Relaxed surfaces of Nb4PC2 (Cmcm)

Miller indices refer to the conventional cell with roughly a = 3.3 Å, b = 10.3 Å, c = 10.9 Å. A slab's termination, or an adsorbate's site, needn't be the most stable one. Unless it was free, the lattice is the bulk crystal's, which may come from another functional.

A (130) slab (16 C, 32 Nb and 8 P atoms), relaxed in RPBE with the first 28 atoms held:
56
Lattice="7.2379 0 0 0 10.9798 0 0 0 23.607" pbc="T T F"
P 6.86 8.235 6.002
Nb 2.082 8.235 6.377
Nb 4.765 6.705 6.615
Nb 4.765 9.765 6.615
C 2.618 6.154 6.657
C 2.618 10.316 6.657
Nb 0.455 0.002 7.122
C 5.523 0.723 7.073
C 5.523 4.767 7.073
Nb 0.455 5.488 7.122
P 1.314 2.745 7.315
Nb 3.413 1.21 7.486
Nb 3.413 4.28 7.486
Nb 6.065 2.745 7.694
P 4.617 8.235 8.539
Nb 7.089 8.235 8.605
Nb 2.555 6.716 8.878
Nb 2.555 9.753 8.878
C 0.406 6.183 9.124
C 0.406 10.286 9.124
Nb 5.473 0 9.35
Nb 5.473 5.49 9.35
C 3.301 0.693 9.575
C 3.301 4.797 9.575
Nb 1.152 1.227 9.822
Nb 1.152 4.263 9.822
Nb 3.856 2.745 10.095
P 6.331 2.745 10.153
P 2.352 8.235 10.958
Nb 4.829 8.235 10.961
Nb 0.295 6.751 11.259
Nb 0.295 9.719 11.259
C 5.401 6.196 11.496
C 5.401 10.273 11.496
Nb 3.256 0.045 11.693
Nb 3.256 5.445 11.693
C 1.073 0.686 11.944
C 1.073 4.804 11.944
Nb 6.148 1.236 12.166
Nb 6.148 4.254 12.166
Nb 1.625 2.745 12.525
P 4.095 2.745 12.552
Nb 2.637 8.235 13.393
Nb 5.286 6.698 13.583
Nb 5.286 9.771 13.583
P 0.148 8.235 13.773
Nb 1.008 5.502 13.939
Nb 1.008 10.967 13.939
C 3.182 6.21 14
C 3.182 10.259 14
C 6.086 0.662 14.404
C 6.086 4.828 14.404
Nb 3.938 1.212 14.467
Nb 3.938 4.278 14.467
Nb 6.627 2.745 14.674
P 1.85 2.745 15.105

A (130) slab with O added as an adsorbate (16 C, 32 Nb, 1 O and 8 P atoms), relaxed in RPBE with the first 28 atoms held:
57
Lattice="7.2379 0 0 0 10.9798 0 0 0 23.607" pbc="T T F"
P 6.86 8.235 6.002
Nb 2.082 8.235 6.377
Nb 4.765 6.705 6.615
Nb 4.765 9.765 6.615
C 2.618 6.154 6.657
C 2.618 10.316 6.657
Nb 0.455 0.002 7.122
C 5.523 0.723 7.073
C 5.523 4.767 7.073
Nb 0.455 5.488 7.122
P 1.314 2.745 7.315
Nb 3.413 1.21 7.486
Nb 3.413 4.28 7.486
Nb 6.065 2.745 7.694
P 4.617 8.235 8.539
Nb 7.089 8.235 8.605
Nb 2.555 6.716 8.878
Nb 2.555 9.753 8.878
C 0.406 6.183 9.124
C 0.406 10.286 9.124
Nb 5.473 0 9.35
Nb 5.473 5.49 9.35
C 3.301 0.693 9.575
C 3.301 4.797 9.575
Nb 1.152 1.227 9.822
Nb 1.152 4.263 9.822
Nb 3.856 2.745 10.095
P 6.331 2.745 10.153
P 2.347 8.232 10.964
Nb 4.824 8.236 10.97
Nb 0.297 6.748 11.258
Nb 0.296 9.722 11.259
C 5.396 6.186 11.503
C 5.396 10.287 11.503
Nb 3.253 0.055 11.695
Nb 3.255 5.439 11.694
C 1.063 0.69 11.941
C 1.065 4.799 11.944
Nb 6.136 1.259 12.173
Nb 6.137 4.233 12.172
Nb 1.635 2.743 12.494
P 4.067 2.746 12.538
Nb 2.637 8.234 13.423
Nb 5.283 6.688 13.582
Nb 5.276 9.786 13.583
P 0.144 8.245 13.723
Nb 1.044 0.06 13.947
Nb 1.052 5.409 13.957
C 3.184 6.214 14.021
C 3.18 10.259 14.023
C 6.137 0.631 14.332
C 6.139 4.862 14.332
Nb 3.961 1.267 14.504
Nb 3.968 4.229 14.507
Nb 6.568 2.747 14.79
P 1.771 2.775 15.085
O 4.82 2.746 15.81

A (130) slab (16 C, 32 Nb and 8 P atoms), relaxed in RPBE with the first 28 atoms held:
56
Lattice="7.2379 0 0 0 10.9798 0 0 0 23.607" pbc="T T F"
P 6.86 8.235 6.002
Nb 2.082 8.235 6.377
Nb 4.765 6.705 6.615
Nb 4.765 9.765 6.615
C 2.618 6.154 6.657
C 2.618 10.316 6.657
Nb 0.455 0.002 7.122
C 5.523 0.723 7.073
C 5.523 4.767 7.073
Nb 0.455 5.488 7.122
P 1.314 2.745 7.315
Nb 3.413 1.21 7.486
Nb 3.413 4.28 7.486
Nb 6.065 2.745 7.694
P 4.617 8.235 8.539
Nb 7.089 8.235 8.605
Nb 2.555 6.716 8.878
Nb 2.555 9.753 8.878
C 0.406 6.183 9.124
C 0.406 10.286 9.124
Nb 5.473 0 9.35
Nb 5.473 5.49 9.35
C 3.301 0.693 9.575
C 3.301 4.797 9.575
Nb 1.152 1.227 9.822
Nb 1.152 4.263 9.822
Nb 3.856 2.745 10.095
P 6.331 2.745 10.153
P 2.349 8.232 10.957
Nb 4.828 8.235 10.96
Nb 0.306 6.745 11.256
Nb 0.285 9.717 11.258
C 5.409 6.199 11.493
C 5.394 10.279 11.496
Nb 3.246 0.049 11.694
Nb 3.27 5.442 11.694
C 1.065 0.685 11.939
C 1.087 4.798 11.95
Nb 6.143 1.241 12.171
Nb 6.159 4.259 12.168
Nb 1.628 2.743 12.539
P 4.098 2.762 12.552
Nb 2.645 8.234 13.392
Nb 5.317 6.71 13.578
Nb 5.262 9.781 13.584
P 0.149 8.279 13.765
Nb 0.971 10.894 13.908
Nb 1.054 5.44 13.97
C 3.216 6.225 13.988
C 3.158 10.28 14.005
C 6.062 0.675 14.406
C 6.118 4.84 14.4
Nb 3.924 1.238 14.466
Nb 3.971 4.3 14.478
Nb 6.645 2.753 14.676
P 1.853 2.989 15.118
